Relaxed structures: Fm-3m ErAs(100) on Cmcm Zr3AlN(001)

8 cells of ErAs(100) on 7 of Zr3AlN(001), with [010] along [010]; the film is strained by +2.5% and +0.4% in the plane and −0.2% along its normal. The learned potential PET-MAD placed the film on the substrate, for up to three pairs of terminations. DFT then relaxed up to 6 Å on each side of the interface, with the rest of the substrate held and the rest of the film rigid, and the same atoms of each slab alone.

The interface (21 Al, 40 As, 40 Er, 21 N and 63 Zr atoms), relaxed in r2SCAN+rVV10:
185
Lattice="0 11.5269 0 -11.764 5.7634 0 0 0 40.32" pbc="T T F"
Al -3.362 2.862 7.288
Al 0 2.862 7.288
Al -8.403 8.626 7.288
Al -5.042 8.626 7.288
Al -1.681 8.626 7.288
Al -10.084 14.389 7.288
Al -6.723 14.389 7.288
Zr -8.406 5.264 7.501
Zr -5.045 5.264 7.501
Zr -1.684 5.264 7.501
Zr -10.087 11.027 7.501
Zr -6.726 11.027 7.501
Zr -3.365 11.027 7.501
Zr -0.004 11.027 7.501
Zr -1.683 1.478 9.232
Zr -10.086 7.241 9.232
Zr -6.725 7.241 9.232
Zr -3.364 7.241 9.232
Zr -0.002 7.241 9.232
Zr -8.405 13.005 9.232
Zr -5.044 13.005 9.232
N -8.406 5.746 9.636
N -5.045 5.746 9.636
N -1.683 5.746 9.636
N -10.086 11.509 9.636
N -6.725 11.509 9.636
N -3.364 11.509 9.636
N -0.003 11.509 9.636
Zr -6.725 4.288 9.993
Zr -3.363 4.288 9.993
Zr -0.002 4.288 9.993
Zr -8.405 10.052 9.993
Zr -5.044 10.052 9.993
Zr -1.683 10.052 9.993
Zr -10.086 15.815 9.993
Zr 0 0.529 11.843
Zr -8.403 6.293 11.843
Zr -5.042 6.293 11.843
Zr -1.681 6.293 11.843
Zr -10.084 12.056 11.843
Zr -6.722 12.056 11.843
Zr -3.361 12.056 11.843
Al -5.042 2.848 11.862
Al -1.681 2.848 11.862
Al -10.084 8.612 11.862
Al -6.723 8.612 11.862
Al -3.361 8.612 11.862
Al 0 8.612 11.862
Al -8.403 14.375 11.862
Zr -6.722 4.301 13.704
Zr -3.361 4.301 13.704
Zr 0 4.301 13.704
Zr -8.403 10.064 13.704
Zr -5.042 10.064 13.704
Zr -1.681 10.064 13.704
Zr -10.084 15.828 13.704
N 0 0 14.086
N -8.403 5.763 14.086
N -5.042 5.763 14.086
N -1.681 5.763 14.086
N -10.084 11.527 14.086
N -6.722 11.527 14.086
N -3.361 11.527 14.086
Zr -1.682 1.458 14.491
Zr -10.082 7.228 14.469
Zr -6.722 7.225 14.486
Zr -3.361 7.226 14.468
Zr -0.001 7.225 14.464
Zr -8.406 12.987 14.484
Zr -5.047 12.99 14.472
Zr -5.018 5.233 16.27
Zr -10.105 10.999 16.27
Zr -3.377 10.975 16.285
Zr -11.751 16.741 16.29
Al -3.356 2.878 16.378
Al -0.006 2.876 16.379
Zr -8.39 5.257 16.375
Zr -1.684 5.291 16.39
Al -8.404 8.622 16.405
Al -5.044 8.645 16.372
Al -1.678 8.583 16.402
Zr -6.745 11.019 16.378
Al -10.084 14.408 16.373
Al -6.732 14.387 16.403
Zr -1.686 1.442 18.272
N -5.006 5.762 18.343
Zr -10.083 7.161 18.33
N -10.127 11.526 18.341
Zr -5.04 12.928 18.323
Zr -6.663 7.248 18.356
Zr -3.375 7.221 18.44
N -3.326 11.476 18.444
Zr -8.468 13.011 18.362
N -0.052 11.471 18.462
Zr -11.747 12.99 18.46
N -8.26 5.751 18.765
N -1.681 5.753 18.824
Zr -1.696 10.047 18.826
N -6.865 11.514 18.768
Zr -6.51 4.304 18.912
Zr -3.382 4.293 18.901
Zr -11.743 10.057 18.898
Zr -8.618 10.067 18.916
Zr -5.096 10.133 18.912
Zr -10.04 15.9 18.918
As -1.668 2.794 20.851
As -7.368 8.624 20.96
As -7.727 14.387 20.968
As -1.656 8.517 21.152
As -4.658 5.601 21.26
As -10.444 11.367 21.254
Er -7.306 11.562 21.348
As -10.56 5.686 21.399
Er -1.67 5.712 21.363
Er -7.78 5.798 21.357
As -4.523 11.445 21.39
Er -4.6 2.786 21.5
Er -4.521 8.486 21.524
Er -10.496 8.554 21.503
Er -10.568 14.246 21.531
Er -1.652 11.461 21.581
As -4.606 2.774 24.238
Er -4.603 5.645 24.217
As -1.662 5.642 24.181
As -7.533 5.673 24.17
As -10.478 8.539 24.238
Er -1.661 8.522 24.223
Er -7.52 8.557 24.226
Er -10.481 11.409 24.217
As -7.554 11.435 24.167
Er -4.624 11.417 24.248
Er -7.568 14.319 24.225
Er -1.663 2.799 24.275
Er -10.463 5.653 24.253
As -4.598 8.527 24.252
As -1.66 11.44 24.259
As -10.485 14.289 24.256
Er -4.602 2.776 27.062
As -1.661 2.776 27.062
As -10.484 5.658 27.062
Er -7.543 5.658 27.062
As -4.602 5.658 27.062
Er -1.661 5.658 27.062
Er -10.484 8.54 27.062
As -7.543 8.54 27.062
Er -4.602 8.54 27.062
As -1.661 8.54 27.062
As -10.484 11.422 27.062
Er -7.543 11.422 27.062
As -4.602 11.422 27.062
Er -1.661 11.422 27.062
Er -10.484 14.303 27.062
As -7.543 14.303 27.062
As -4.604 2.78 29.942
As -7.545 5.662 29.942
As -1.663 5.662 29.942
As -10.486 8.544 29.942
As -4.604 8.544 29.942
As -7.545 11.426 29.942
As -1.663 11.426 29.942
As -10.486 14.307 29.942
Er -1.661 2.779 29.975
Er -10.484 5.661 29.975
Er -4.602 5.661 29.975
Er -7.543 8.543 29.975
Er -1.661 8.543 29.975
Er -10.484 11.424 29.975
Er -4.602 11.424 29.975
Er -7.543 14.306 29.975
Er -4.606 2.781 32.764
Er -7.547 5.663 32.764
Er -1.665 5.663 32.764
Er -10.488 8.544 32.764
Er -4.606 8.544 32.764
Er -7.547 11.426 32.764
Er -1.665 11.426 32.764
Er -10.488 14.308 32.764
As -1.663 2.781 32.908
As -10.486 5.663 32.908
As -4.604 5.663 32.908
As -7.545 8.545 32.908
As -1.663 8.545 32.908
As -10.486 11.426 32.908
As -4.604 11.426 32.908
As -7.545 14.308 32.908

The strained slab of Fm-3m ErAs(100) alone (40 As and 40 Er atoms), relaxed in r2SCAN+rVV10:
80
Lattice="0 11.5269 0 -11.764 5.7634 0 0 0 25.6" pbc="T T F"
As -1.654 2.763 7.038
As -10.477 5.644 7.038
As -4.595 5.644 7.038
As -7.536 8.526 7.038
As -1.654 8.526 7.038
As -10.477 11.408 7.038
As -4.595 11.408 7.038
As -7.536 14.289 7.038
Er -4.595 2.763 7.2
Er -7.537 5.644 7.2
Er -1.654 5.644 7.2
Er -10.477 8.526 7.2
Er -4.595 8.526 7.2
Er -7.537 11.408 7.2
Er -1.654 11.408 7.2
Er -10.477 14.29 7.2
Er -1.654 2.762 9.933
Er -10.477 5.644 9.933
Er -4.595 5.644 9.933
Er -7.536 8.526 9.933
Er -1.654 8.526 9.933
Er -10.477 11.408 9.933
Er -4.595 11.408 9.933
Er -7.536 14.289 9.933
As -4.595 2.763 9.964
As -7.536 5.644 9.964
As -1.654 5.644 9.964
As -10.477 8.526 9.964
As -4.595 8.526 9.964
As -7.536 11.408 9.964
As -1.654 11.408 9.964
As -10.477 14.29 9.964
Er -4.595 2.762 12.8
As -1.654 2.762 12.8
As -10.477 5.644 12.8
Er -7.536 5.644 12.8
As -4.595 5.644 12.8
Er -1.654 5.644 12.8
Er -10.477 8.526 12.8
As -7.536 8.526 12.8
Er -4.595 8.526 12.8
As -1.654 8.526 12.8
As -10.477 11.407 12.8
Er -7.536 11.407 12.8
As -4.595 11.407 12.8
Er -1.654 11.407 12.8
Er -10.477 14.289 12.8
As -7.536 14.289 12.8
As -4.597 2.766 15.68
Er -1.654 2.765 15.712
Er -10.477 5.646 15.712
As -7.538 5.648 15.68
Er -4.595 5.646 15.712
As -1.656 5.648 15.68
As -10.479 8.529 15.68
Er -7.536 8.528 15.712
As -4.597 8.529 15.68
Er -1.654 8.528 15.712
Er -10.477 11.41 15.712
As -7.538 11.411 15.68
Er -4.595 11.41 15.712
As -1.656 11.411 15.68
As -10.479 14.293 15.68
Er -7.536 14.292 15.712
Er -4.599 2.767 18.502
Er -7.54 5.648 18.502
Er -1.658 5.648 18.502
Er -10.481 8.53 18.502
Er -4.599 8.53 18.502
Er -7.54 11.412 18.502
Er -1.658 11.412 18.502
Er -10.481 14.293 18.502
As -1.656 2.767 18.645
As -10.479 5.649 18.645
As -4.596 5.649 18.645
As -7.538 8.53 18.645
As -1.656 8.53 18.645
As -10.479 11.412 18.645
As -4.596 11.412 18.645
As -7.538 14.294 18.645

The interface (21 Al, 40 As, 40 Er, 21 N and 63 Zr atoms), relaxed in r2SCAN+rVV10:
185
Lattice="0 11.5269 0 -11.764 5.7634 0 0 0 40.32" pbc="T T F"
Zr -6.723 4.277 7.309
Zr -3.362 4.277 7.309
Zr -0.001 4.277 7.309
Zr -8.404 10.04 7.309
Zr -5.043 10.04 7.309
Zr -1.681 10.04 7.309
Zr -10.084 15.804 7.309
N -8.409 5.654 7.541
N -5.047 5.654 7.541
N -1.686 5.654 7.541
N -10.089 11.417 7.541
N -6.728 11.417 7.541
N -3.367 11.417 7.541
N -0.006 11.417 7.541
Zr -1.683 1.387 7.993
Zr -10.086 7.151 7.993
Zr -6.725 7.151 7.993
Zr -3.364 7.151 7.993
Zr -0.003 7.151 7.993
Zr -8.406 12.914 7.993
Zr -5.045 12.914 7.993
Al -3.36 2.875 9.812
Al -11.762 8.638 9.812
Al -8.401 8.638 9.812
Al -5.04 8.638 9.812
Al -1.679 8.638 9.812
Al -10.082 14.402 9.812
Al -6.721 14.402 9.812
Zr -8.402 5.211 9.868
Zr -5.041 5.211 9.868
Zr -1.68 5.211 9.868
Zr -10.083 10.974 9.868
Zr -6.721 10.974 9.868
Zr -3.36 10.974 9.868
Zr 0.001 10.974 9.868
Zr -1.682 1.462 11.699
Zr -10.085 7.225 11.699
Zr -6.723 7.225 11.699
Zr -3.362 7.225 11.699
Zr -0.001 7.225 11.699
Zr -8.404 12.989 11.699
Zr -5.043 12.989 11.699
N 0 0 12.085
N -8.403 5.763 12.085
N -5.042 5.763 12.085
N -1.681 5.763 12.085
N -10.084 11.527 12.085
N -6.722 11.527 12.085
N -3.361 11.527 12.085
Zr -6.722 4.301 12.467
Zr -3.361 4.301 12.467
Zr 0 4.301 12.467
Zr -8.403 10.064 12.467
Zr -5.042 10.064 12.467
Zr -1.681 10.064 12.467
Zr -10.084 15.828 12.467
Al -5.022 2.847 14.323
Al -1.698 2.846 14.323
Zr -11.75 6.285 14.335
Zr -8.412 6.263 14.321
Zr -5.035 6.292 14.323
Zr -1.687 6.298 14.321
Al -10.065 8.611 14.346
Al -6.741 8.634 14.313
Al -3.363 8.611 14.349
Zr -10.074 12.028 14.32
Zr -3.363 12.018 14.318
Zr -6.734 12.053 14.338
Al -11.741 14.396 14.309
Al -8.423 14.376 14.347
Zr -6.711 4.303 16.2
Zr -3.359 4.321 16.227
Zr -0.008 4.308 16.195
Zr -5.057 10.062 16.222
Zr -1.665 10.059 16.221
Zr -8.417 10.073 16.269
Zr -10.07 15.843 16.265
N -1.699 5.769 16.55
N -8.399 5.748 16.572
N -11.752 5.771 16.556
N -5.023 5.77 16.552
N -10.087 11.517 16.569
N -6.74 11.533 16.563
N -3.364 11.496 16.566
Zr -6.732 7.222 16.825
Zr -11.754 12.987 16.823
Zr -1.722 1.451 16.896
Zr -5.004 12.979 16.898
Zr -10.043 7.257 16.986
Zr -3.359 7.289 17.049
Zr -8.442 13.025 16.99
Al -0.139 2.819 18.807
Al -3.37 2.852 18.794
Zr -8.213 5.241 18.791
Zr -5.079 5.314 18.767
Zr -1.636 5.315 18.769
Zr -3.352 10.708 18.763
Zr -10.263 11.016 18.789
Zr -6.72 11.175 18.773
Zr -0.032 11.193 18.768
Al -6.567 14.338 18.82
Al -8.253 8.642 18.893
Al -5.346 8.563 18.869
Al -1.372 8.559 18.872
Al -10.256 14.43 18.893
As -3.338 4.083 21.059
As -6.349 6.733 21.133
As -0.336 6.732 21.124
As -9.133 9.803 21.2
As -9.287 15.563 21.231
As -0.425 1.046 21.318
Er -3.344 7.029 21.3
As -6.246 12.571 21.314
Er -9.363 6.91 21.482
As -3.333 9.858 21.477
Er -3.336 12.64 21.521
Er -9.071 12.686 21.465
Er -6.301 3.934 21.606
Er -0.371 3.933 21.601
Er -6.199 9.677 21.6
Er -0.461 9.677 21.594
As -9.209 6.838 24.24
Er -6.266 6.812 24.243
As -3.336 6.829 24.169
Er -0.401 6.813 24.24
As -9.227 12.598 24.233
Er -0.406 1.061 24.269
As -6.271 3.935 24.305
As -0.401 3.937 24.301
Er -3.337 3.977 24.283
Er -9.195 9.717 24.264
As -6.288 9.683 24.308
Er -3.332 9.709 24.272
As -0.386 9.682 24.307
Er -6.269 12.588 24.267
As -3.335 12.635 24.271
Er -9.241 15.477 24.26
As -0.394 1.062 27.101
Er -6.276 3.944 27.101
As -3.335 3.944 27.101
Er -0.394 3.944 27.101
Er -9.217 6.826 27.101
As -6.276 6.826 27.101
Er -3.335 6.826 27.101
As -0.394 6.826 27.101
As -9.217 9.707 27.101
Er -6.276 9.707 27.101
As -3.335 9.707 27.101
Er -0.394 9.707 27.101
Er -9.217 12.589 27.101
As -6.276 12.589 27.101
Er -3.335 12.589 27.101
As -9.217 15.471 27.101
Er -0.395 1.065 30.014
As -6.279 3.948 29.981
Er -3.336 3.946 30.014
As -0.397 3.948 29.981
As -9.22 6.829 29.981
Er -6.277 6.828 30.014
As -3.338 6.829 29.981
Er -0.395 6.828 30.014
Er -9.218 9.71 30.014
As -6.279 9.711 29.981
Er -3.336 9.71 30.014
As -0.397 9.711 29.981
As -9.22 12.593 29.981
Er -6.277 12.592 30.014
As -3.338 12.593 29.981
Er -9.218 15.473 30.014
Er -6.28 3.948 32.803
Er -0.398 3.948 32.803
Er -9.221 6.83 32.803
Er -3.339 6.83 32.803
Er -6.28 9.712 32.803
Er -0.398 9.712 32.803
Er -9.221 12.594 32.803
Er -3.339 12.594 32.803
As -0.396 1.067 32.947
As -3.337 3.949 32.947
As -6.278 6.83 32.947
As -0.396 6.83 32.947
As -9.219 9.712 32.947
As -3.337 9.712 32.947
As -6.278 12.594 32.947
As -9.219 15.475 32.947
